Relaxed structures: amorphous Ge28Ga19Se53

A learned potential made each cell by melting and quenching, and DFT then relaxed it at 0 K.

A cell of the glass, with its volume free (Ga18Ge27Se51), relaxed in r2SCAN+rVV10:
96
Lattice="13.6296 0 0 0 13.6296 0 0 0 13.6296" pbc="T T T"
Se 11.882 2.862 0.039
Se 6.073 0.181 0.127
Se 12.323 10.838 0.482
Se 2.484 12.78 0.618
Se 4.295 6.112 0.836
Ge 1.356 10.503 0.971
Ge 11.507 5.051 1.22
Se 8.968 4.719 1.33
Ge 12.706 1.286 1.641
Se 3.225 2.686 1.69
Ga 1.489 0.998 1.804
Ge 8.192 2.397 1.842
Se 0.769 7.598 1.859
Ge 6.539 8.668 1.867
Ga 5.212 1.299 2.147
Ge 3.136 7.606 2.234
Se 4.212 9.682 2.227
Se 10.242 7.953 2.407
Se 9.302 0.527 2.888
Se 7.811 10.657 2.976
Se 6.454 2.921 3.342
Ga 8.908 6.174 3.261
Se 4.578 12.829 3.354
Ge 11.493 3.997 3.526
Ga 11.295 1.541 3.683
Se 0.366 4.341 3.724
Se 6.555 6.821 3.689
Ga 0.634 6.735 4.116
Ga 9.63 9.411 4.12
Se 11.441 11.09 4.216
Se 1.169 0.537 4.29
Se 1.533 10.568 4.541
Se 3.076 6.854 4.61
Ga 6.393 11.783 4.556
Ga 3.421 0.38 5.091
Se 9.947 5.057 5.084
Ga 1.39 2.765 5.316
Se 3.923 2.729 5.411
Ge 13.125 10.04 5.633
Ga 6.626 8.052 5.736
Ga 3.043 9.119 5.663
Se 12.824 7.672 5.806
Se 11.857 0.815 5.974
Se 5.288 10.039 5.995
Se 7.536 13.282 5.956
Se 8.82 8.771 6.41
Ge 10.692 12.183 6.516
Se 7.322 3.548 7.027
Se 3.546 12.732 7.136
Ge 10.463 2.603 7.224
Se 5.454 6.484 7.267
Ga 5.313 2.373 7.489
Se 12.295 4.322 7.508
Ge 0.685 3.097 7.576
Ge 5.863 13.561 7.639
Ge 9.645 6.628 7.691
Se 12.626 10.965 7.696
Ge 1.088 6.593 7.799
Se 2.477 8.84 8.054
Se 0.485 0.851 8.498
Ge 7.33 5.413 8.483
Ga 2.834 0.563 9.042
Ga 4.481 7.848 9.01
Ge 1.937 4.412 9.237
Se 9.2 12.008 9.359
Se 3.888 2.763 9.466
Se 6.262 9.455 9.541
Se 9.944 8.26 9.731
Se 13.507 7.504 9.756
Ge 6.732 12.669 9.802
Se 10.851 2.297 9.853
Se 7.24 1.331 10.242
Ga 9.48 0.523 10.552
Ga 13.114 1.783 10.6
Ge 11.545 6.275 10.721
Se 3.497 12.644 10.721
Ga 6.176 5.106 10.783
Se 4.013 6.426 10.891
Ge 7.956 8.468 11.002
Se 0.585 3.831 11.187
Ge 10.162 11.089 11.532
Ge 5.74 11.117 11.572
Se 13.473 13.294 11.627
Ge 12.839 10.021 11.712
Se 7.407 6.63 12.342
Ge 0.896 7.149 12.252
Se 1.865 9.537 12.291
Ga 3.76 0.576 12.6
Se 8.106 10.204 12.627
Ge 3.356 3.072 12.713
Se 12.067 7.747 12.71
Se 5.842 3.709 12.771
Ge 5.015 7.861 12.844
Se 9.813 13.248 12.836
Ge 7.704 1.968 13.018
Ge 12.181 13.196 13.596

A cell of the glass, with its volume free (Ga20Ge29Se55), relaxed in r2SCAN+rVV10:
104
Lattice="14.0184 0 0 0 14.0184 0 0 0 14.0184" pbc="T T T"
Ge 4.415 11.156 0.048
Se 8.389 11.142 0.149
Se 2.785 0.948 0.336
Se 11.026 4.33 0.35
Se 5.067 8.858 0.33
Ge 12.036 10.154 0.645
Ge 2.672 6.039 0.709
Se 7.99 6.788 0.722
Ge 1.23 12.439 0.739
Ga 11.943 2.199 1.051
Se 0.376 9.84 1.116
Ga 1.514 2.75 1.38
Ge 10.183 7.302 1.429
Se 6.503 13.998 1.68
Se 10.036 0.891 1.927
Se 13.883 6.33 1.899
Ga 4.179 0.047 2.077
Se 6.398 3.33 2.072
Se 3.298 11.756 2.162
Ge 10.462 9.518 2.479
Se 2.981 4.317 2.63
Se 13.645 2.247 2.708
Ge 11.424 5.402 2.654
Ga 7.318 5.582 2.667
Ga 8.51 2.49 3.027
Ga 0.083 8.419 3.034
Se 6.489 10.576 3.188
Se 12.713 12.482 3.181
Ga 1.166 5.444 3.741
Se 5.483 6.71 3.737
Se 9.185 4.633 3.906
Ge 8.695 10.442 3.945
Se 3.727 1.107 4.202
Ge 11.054 14.012 4.216
Ga 5.547 2.746 4.298
Se 12.012 8.848 4.302
Se 1.865 7.739 4.565
Se 9.131 12.497 4.988
Se 7.527 1.445 5.057
Ge 12.543 11.183 5.145
Ge 5.084 10.574 5.23
Ge 5.54 13.637 5.319
Ge 6.146 8.26 5.379
Se 8.64 8.48 5.519
Se 0.674 4.52 5.902
Se 5.049 4.228 6.115
Se 0.651 10.573 6.207
Ge 0.133 7.929 6.489
Se 0.705 0.565 6.583
Se 11.193 2.368 6.737
Ga 13.58 2.645 7.038
Ge 11.157 11.747 7.121
Se 8.393 4.862 7.323
Se 6.511 11.171 7.255
Ge 2.839 4.129 7.449
Ge 6.722 2.726 7.485
Se 4.908 0.339 7.595
Ge 8.958 10.071 7.644
Ga 2.817 1.592 7.693
Ga 10.855 0.09 7.813
Se 11.803 6.079 7.794
Se 5.533 7.323 7.812
Ge 13.422 11.434 8.22
Ga 10.49 4.127 8.336
Se 3.003 10.47 8.401
Se 8.508 0.474 8.471
Se 1.533 6.984 8.516
Ga 5.249 9.614 8.596
Ga 7.605 6.527 8.849
Ga 0.464 13.55 8.827
Se 0.207 3.354 9.285
Ge 13.574 5.627 9.27
Se 9.282 8.117 9.407
Ga 1.501 9.121 9.706
Se 13.241 9.729 9.845
Se 12.18 13.929 9.861
Ge 6.12 3.471 10.042
Se 2.241 0.6 10.074
Se 3.796 4.493 10.19
Ge 3.778 12.568 10.301
Se 9.363 11.376 10.514
Ge 8.084 13.504 10.542
Se 10.216 3.673 10.645
Se 5.922 10.005 10.907
Se 7.249 5.497 11.047
Ga 11.219 1.632 11.196
Se 13.047 6.315 11.458
Ga 4.949 6.043 11.633
Ge 8.384 9.178 11.557
Ge 5.82 13.746 11.607
Ge 4.519 8.408 12.102
Se 2.216 9.166 12.051
Se 6.296 2.132 12.159
Se 9.36 0.542 12.404
Ge 3.755 2.921 12.416
Ge 2.527 11.65 12.477
Se 13.003 1.823 12.838
Ga 12.957 4.344 12.83
Ga 9.979 12.242 12.788
Se 12.278 12.027 13.258
Se 11.219 8.248 13.438
Se 1.311 4.243 13.478
Se 4.787 4.905 13.735
Ge 6.454 12.575 13.815

A cell of the glass, with its volume free (Ga18Ge27Se51), relaxed in r2SCAN+rVV10:
96
Lattice="13.5753 0 0 0 13.5753 0 0 0 13.5753" pbc="T T T"
Se 10.195 13.307 0.076
Ge 1.348 4.709 0.272
Se 6.162 1.162 0.389
Ge 1.238 7.447 0.413
Ga 10.172 10.868 0.376
Se 0.309 0.757 0.53
Se 3.664 7.586 0.595
Ge 3.697 1.231 0.749
Se 6.812 8.686 0.868
Se 11.065 3.764 0.971
Se 10.732 7.635 1.07
Se 2.328 11.025 1.099
Se 6.377 4.369 1.547
Se 12.266 10.528 1.591
Ge 8.379 10.23 1.927
Ga 13.056 12.751 2.242
Ga 7.16 6.627 2.336
Se 1.141 4.035 2.623
Se 7.179 12.115 2.641
Ge 12.322 5.331 2.805
Se 0.716 7.789 2.778
Ge 9.588 6.574 3.03
Se 4.763 1.335 3.317
Ge 4.637 3.879 3.395
Se 11.275 0.067 3.548
Ge 2.396 6.124 3.516
Se 1.327 12.702 3.792
Se 9.258 8.975 3.866
Se 8.449 1.951 4.135
Se 5.601 7.349 4.101
Ge 13.441 1.19 4.627
Se 11.87 3.651 4.811
Ge 6.643 3.32 4.876
Ge 7.005 9.03 4.935
Ga 6.706 11.489 4.894
Ge 0.343 10.875 5.118
Se 4.292 11.868 5.238
Ge 11.512 11.994 5.539
Ga 4.19 0.755 5.555
Ga 9.677 3.256 5.677
Se 11.701 7.423 5.766
Se 8.133 5.178 5.876
Se 1.505 5.763 5.908
Ga 12.748 5.288 6.326
Ge 0.796 8.245 6.331
Se 2.189 1.802 6.354
Se 8.074 12.447 6.554
Se 12.403 0.466 6.809
Se 5.875 2.026 6.836
Se 7.57 8.425 7.245
Se 3.511 8.368 7.285
Ga 3.553 10.785 7.29
Ga 10.086 8.164 7.413
Se 1.258 11.528 7.436
Ge 3.904 3.303 7.96
Se 9.525 2.54 8.072
Ga 7.448 10.764 8.076
Ge 1.031 0.409 8.157
Ga 8.38 4.669 8.246
Se 11.055 10.164 8.257
Se 13.069 4.307 8.495
Se 0.029 8.273 8.985
Se 5.249 11.475 8.951
Se 9.838 6.562 9.206
Se 6.327 4.753 9.38
Ge 2.36 7.9 9.43
Ga 12.272 6.287 9.547
Ge 6.025 0.897 9.672
Se 3.668 1.53 9.71
Ge 9.316 10.846 9.711
Se 10.107 13.074 9.89
Ge 10.884 3.503 10.051
Se 2.786 5.864 10.567
Ge 1.955 12.116 10.683
Se 6.153 8.007 10.767
Ga 5.015 10.095 10.929
Se 12.647 1.903 11.059
Ge 6.552 2.973 11.074
Se 2.65 9.676 11.093
Se 13.248 11.357 11.542
Ge 8.726 0.149 11.718
Se 8.918 2.557 11.773
Se 9.89 9.552 11.835
Se 12.572 6.051 11.902
Ge 6.224 13.495 11.96
Ga 4.479 6.634 12.148
Se 8.463 5.733 12.347
Ga 7.994 8.094 12.425
Ga 12.368 13.464 12.424
Se 3.187 3.416 12.721
Ge 5.431 4.463 12.818
Se 5.446 11.395 12.891
Ge 3.073 12.558 13.024
Ga 13.126 3.081 13.23
Ge 10.633 5.768 13.237
Ga 0.511 9.951 13.51

A cell of the glass, with its volume free (Ga20Ge29Se55), relaxed in r2SCAN+rVV10:
104
Lattice="13.8803 0 0 0 13.8803 0 0 0 13.8803" pbc="T T T"
Se 13.074 4.896 0.015
Se 10.919 7.857 0.024
Se 5.125 0.426 0.114
Ga 6.749 2.15 0.21
Ge 3.661 11.767 0.164
Ge 8.847 9.475 0.28
Ga 7.21 5.782 0.411
Ga 13.835 12.94 0.514
Se 12.509 1.063 0.74
Se 5.412 4.137 0.824
Se 9.291 4.596 0.86
Ga 0.19 2.887 0.999
Se 12.67 11.012 1.584
Se 2.091 13.15 1.64
Ge 11.33 6.005 1.67
Ge 3.522 1.523 1.793
Ge 10.509 12.305 1.81
Se 8.293 1.336 1.966
Ge 4.611 8.25 1.983
Ge 7.036 11.986 2.037
Se 1.04 6.977 2.077
Se 7.057 7.55 2.079
Se 4.917 10.794 2.315
Se 8.898 10.504 2.732
Ga 8.899 3.468 2.986
Se 1.073 2.825 3.183
Ga 1.311 5.134 3.525
Ge 6.961 0.025 3.668
Se 11.136 3.198 3.74
Ge 10.964 0.467 3.809
Ga 13.351 11.683 3.823
Ge 13.377 7.801 3.868
Se 1.727 10.764 3.941
Se 4.802 0.871 3.983
Se 13.319 0.084 4.329
Ga 7.521 6.553 4.328
Se 7.133 4.206 4.382
Se 3.593 5.394 4.403
Ge 3.867 7.818 4.414
Se 9.835 7.198 4.697
Ge 2.657 12.911 5.092
Se 13.389 5.669 5.22
Ge 1.567 8.656 5.174
Se 12.089 10.319 5.383
Ge 10.951 4.954 5.516
Se 6.048 8.102 5.548
Ge 7.7 0.283 6.028
Se 4.386 11.413 6.215
Se 10.133 13.816 6.255
Ge 4.395 4.647 6.783
Ga 10.491 11.51 6.841
Se 8.582 10.163 6.947
Ge 7.011 2.623 6.969
Ga 9.541 7.967 7.11
Se 2.25 3.426 7.203
Ga 13.581 10.913 7.202
Se 1.099 12.861 7.255
Se 1.33 9.138 7.612
Ge 6.377 12.589 7.642
Se 11.79 7.615 7.849
Ge 0.399 5.204 7.941
Ga 6.062 7.448 7.95
Ga 2.717 11.19 7.917
Se 12.64 3.231 8.071
Se 5.028 0.811 8.23
Ge 10.26 4.497 8.22
Se 8.134 6.397 8.293
Se 3.895 6.55 8.346
Se 8.957 2.442 8.417
Se 11.955 11.483 8.91
Se 5.905 9.665 8.982
Ga 2.491 3.28 9.606
Ga 11.812 9.166 9.622
Se 8.358 12.802 9.777
Se 1.195 1.236 9.936
Ge 12.887 2.394 10.397
Ga 7.692 10.545 10.398
Se 3.032 11.238 10.356
Se 0.987 4.941 10.496
Ge 4.701 0.747 10.643
Se 11.271 0.693 10.639
Se 4.732 3.352 10.617
Ge 2.143 7.156 10.595
Ga 4.27 9.081 10.715
Se 11.007 5.445 10.832
Se 9.704 9.208 10.892
Se 13.625 8.578 11.172
Ge 7.071 0.145 11.454
Ga 1.07 10.497 11.75
Ge 2.357 0.237 11.985
Se 7.892 2.383 11.959
Ga 9.579 7.005 12.009
Se 7.226 6.588 12.091
Se 13.725 12.498 12.059
Ge 11.715 3.664 12.275
Se 6.466 10.583 12.502
Ge 10.44 1.485 12.811
Ga 3.857 4.132 12.771
Se 2.819 6.335 12.938
Se 2.04 2.548 13.223
Ge 4.342 8.308 13.167
Se 9.939 11.775 13.315
Ge 7.55 12.525 13.448
Se 2.188 9.656 13.773

A cell of the glass, with its volume free (Ga18Ge27Se51), relaxed in r2SCAN+rVV10:
96
Lattice="13.608 0 0 0 13.608 0 0 0 13.608" pbc="T T T"
Se 5.544 9.104 0.132
Se 10.238 12.801 0.387
Ga 4.74 11.412 0.593
Ga 1.463 2.931 0.666
Se 0.22 5.022 0.908
Ge 6.96 3.659 1.12
Se 2.064 8.534 1.076
Se 6.909 12.322 1.25
Ge 7.736 9.828 1.347
Se 4.272 5.434 1.378
Se 9.389 2.615 1.55
Ge 10.098 5.12 1.651
Ge 4.239 7.73 1.695
Se 11.351 8.279 1.681
Se 7.75 5.899 1.807
Ge 4.395 1.474 2.253
Se 3.262 11.438 2.569
Se 12.92 0.132 2.894
Se 2.269 2.723 2.942
Se 6.412 2.502 3.351
Se 12.379 3.904 3.531
Se 5.498 8.137 3.637
Ga 11.924 9.384 3.769
Se 10.264 11.249 3.984
Se 1.674 6.674 4.118
Ge 9.073 7.211 4.077
Ge 4.125 13.35 4.102
Ge 0.112 1.973 4.189
Ga 4.658 10.267 4.21
Ga 11.372 13.366 4.59
Se 9.592 1.47 4.743
Se 0.328 10.448 4.691
Se 6.226 12.041 4.81
Se 11.516 7.315 5.017
Ge 10.873 3.568 5.382
Ge 6.545 3.958 5.368
Ge 4.465 5.48 5.402
Ge 8.829 5.129 5.533
Ga 1.484 8.489 5.573
Se 7.939 9.016 5.555
Se 2.469 0.033 5.835
Ge 0.613 5.338 5.932
Ga 9.591 10.611 6.213
Se 3.54 9.708 6.291
Se 2.808 3.789 6.351
Ge 0.311 1.62 6.754
Se 6.465 1.958 6.88
Ga 13.19 11.222 6.948
Se 12.178 13.388 6.874
Ga 8.845 1.296 7.046
Ge 6.497 11.382 7.239
Ga 11.98 7.689 7.359
Ga 2.939 11.853 7.353
Ge 12.185 3.474 7.503
Se 0.779 7.441 7.629
Ge 6.163 8.758 7.561
Se 8.697 12.451 7.619
Se 5.402 6.085 7.753
Se 11.304 9.982 7.846
Ge 8.918 5.725 8.026
Ge 4.066 4.103 8.418
Se 10.143 2.508 8.612
Se 4.897 12.701 8.609
Se 8.346 8.23 8.71
Se 1.167 11.12 8.77
Se 11.084 6.186 8.957
Ge 5.871 2.495 9.313
Ga 7.119 4.683 9.327
Se 2.026 1.166 9.441
Se 2.471 5.204 9.785
Se 5.006 8.969 10.204
Se 11.879 13.376 10.541
Ga 5.251 11.331 10.671
Ga 1.855 3.104 10.769
Se 13.05 3.526 10.767
Ge 7.207 8.075 10.829
Ge 1.072 13.05 10.887
Se 7.718 11.642 11.031
Se 6.957 5.832 11.485
Se 10.667 9.705 11.521
Se 7.991 1.759 11.806
Se 13.465 7.38 11.791
Ga 12.187 1.661 12.097
Ge 11.571 11.844 12.337
Se 3.875 12.454 12.252
Ga 12.549 5.189 12.43
Ge 3.97 5.569 12.379
Ge 8.337 9.7 12.398
Se 10.166 5.061 12.581
Se 3.333 3.119 12.714
Ge 10.009 2.565 12.867
Ga 8.124 13.22 12.874
Ge 1.747 6.577 13.277
Ga 12.361 8.985 13.302
Se 13.583 11.025 13.267
Se 0.423 0.932 13.427

A cell of the glass, with its volume free (Ga20Ge29Se55), relaxed in r2SCAN+rVV10:
104
Lattice="14.0085 0 0 0 14.0085 0 0 0 14.0085" pbc="T T T"
Ge 10.294 1.299 0.334
Se 7.219 4.13 0.281
Ge 3.546 11.298 0.367
Ge 13.002 9.855 0.75
Ge 13.877 3.018 0.826
Ge 9.607 8.635 0.943
Se 6.622 0.708 1.169
Se 11.491 3.525 1.153
Ge 1.656 4.859 1.255
Se 3.575 3.136 1.506
Ga 2.38 0.996 1.61
Se 5.539 10.845 1.764
Se 9.082 10.69 2.439
Se 0.135 1.293 2.57
Se 12.018 8.368 2.553
Ga 5.592 13.047 2.554
Ge 6.604 4.893 2.68
Se 8.493 6.568 2.676
Se 10.477 0.323 2.785
Se 4.386 6.558 2.854
Se 13.702 11.972 2.912
Ga 8.136 0.914 2.985
Se 2.55 9.55 3.209
Ga 11.024 2.615 3.401
Se 3.386 13.725 3.448
Se 1.349 4.82 3.778
Ge 10.769 9.975 3.845
Ga 1.9 11.8 3.843
Se 8.545 3.172 3.86
Ge 3.841 4.491 4.21
Ga 4.354 8.366 4.414
Se 7.217 13.263 4.426
Ga 0.3 2.747 4.507
Se 6.593 9.364 4.609
Ge 1.075 8.064 4.723
Ge 8.025 7.393 4.807
Ge 12.5 11.419 4.917
Se 12.159 3.375 5.273
Se 10.139 8.231 5.65
Ga 7.607 3.603 6.103
Ge 0.013 9.913 6.116
Se 12.119 13.452 6.116
Se 1.665 1.541 6.173
Se 5.43 2.396 6.276
Se 6.979 5.938 6.348
Se 1.731 11.658 6.284
Se 3.111 8.042 6.474
Ga 6.47 0.156 6.552
Ge 3.332 5.583 6.635
Ga 6.918 10.712 6.726
Se 9.099 11.748 6.706
Se 5.048 12.22 6.897
Ga 0.337 13.592 6.912
Se 1.096 5.206 7.495
Se 9.25 2.752 7.704
Ga 9.583 9.648 7.692
Ga 1.252 2.904 8.192
Ge 8.07 0.626 8.373
Se 7.276 9.102 8.524
Ge 13.583 9.288 8.485
Ga 4.933 2.967 8.644
Se 12.924 2.405 8.664
Se 4.731 5.404 8.706
Se 11 5.654 9.071
Se 11.294 9.219 9.249
Se 0.836 13.459 9.313
Se 3.242 10.576 9.442
Ge 13.872 6.929 9.515
Ge 4.727 12.631 9.494
Se 2.971 2.103 9.66
Ge 0.851 11.057 9.767
Ge 8.795 12.636 9.771
Se 11.267 12.542 9.878
Se 6.609 1.823 10.07
Ga 8.589 3.317 10.065
Ge 6.624 10.963 10.309
Ga 12.026 3.937 10.389
Se 2.133 7.572 10.425
Ge 12.807 0.633 10.501
Se 7.687 5.532 10.485
Ge 2.829 5.064 10.607
Ge 9.781 6.843 10.809
Se 10.374 2.498 11.4
Ga 4.678 9.945 11.435
Ge 8.904 9.234 11.464
Se 13.861 4.567 11.827
Ge 12.874 6.841 11.987
Se 0.547 10.965 12.11
Se 8.617 13.456 12.197
Ga 10.852 12.424 12.279
Ga 1.566 8.797 12.44
Se 4.978 12.404 12.495
Se 4.337 5.433 12.695
Ga 6.745 5.924 12.728
Ge 0.067 1.475 12.817
Se 10.737 6.174 12.925
Ge 7.283 11.44 12.878
Se 10.908 10.046 13.015
Se 7.367 8.206 13.213
Se 2.128 0.299 13.391
Ge 5.013 3.022 13.37
Se 3.74 8.92 13.46
Se 12.24 13.772 13.771
Se 0.108 7.617 13.998
